Relaxed surfaces of MgZnIrInTeO8 (P21)

Miller indices refer to the conventional cell with roughly a = 9.6 Å, b = 6.1 Å, c = 5.3 Å, beta = 99.2°. A slab's termination, or an adsorbate's site, needn't be the most stable one. Unless it was free, the lattice is the bulk crystal's, which may come from another functional.

A (100) slab (4 In, 4 Ir, 4 Mg, 32 O, 4 Te and 4 Zn atoms), relaxed in r2SCAN:
52
Lattice="5.376 0 0 0 6.1565 0 0 0 32.2816" pbc="T T F"
Zn 3.735 0.049 7.865
O 4.608 1.681 7.986
O 4.727 4.539 7.95
O 1.816 5.99 7.952
O 1.941 3.193 8.064
Te 0.994 4.621 9.049
In 1.024 1.508 9.097
Ir 3.699 3.128 9.06
O 0.07 3.207 10.084
O 0.168 5.98 10.121
O 2.821 1.67 10.242
O 2.636 4.551 10.189
Mg 3.761 6.145 11.064
Mg 3.02 3.076 11.799
O 4.122 1.426 12.62
O 3.944 4.773 12.602
O 1.231 2.909 12.745
O 1.305 0.112 12.782
Ir 3.055 0.047 13.791
Te 0.366 1.553 13.775
In 0.361 4.575 13.782
O 4.813 0.12 14.779
O 4.891 2.909 14.82
O 1.983 1.432 14.929
O 2.153 4.802 14.999
Zn 3.078 3.085 15.676
Zn 2.298 0.006 16.606
O 3.223 1.724 17.283
O 3.393 4.51 17.353
O 0.563 3.199 17.503
O 0.485 5.987 17.461
In 5.015 1.497 18.499
Ir 2.321 3.126 18.49
Te 5.01 4.631 18.507
O 4.07 3.19 19.5
O 4.145 5.988 19.537
O 1.432 1.695 19.68
O 1.254 4.505 19.661
Mg 2.356 6.154 20.483
Mg 1.614 3.067 21.218
O 2.555 4.748 22.04
O 2.74 1.473 22.093
O 5.306 0.128 22.198
O 5.208 2.901 22.161
Ir 1.677 0.049 23.221
Te 4.382 1.543 23.233
In 4.352 4.586 23.185
O 3.435 0.114 24.218
O 0.649 1.461 24.331
O 3.56 2.912 24.329
O 0.768 4.759 24.296
Zn 1.641 3.127 24.417
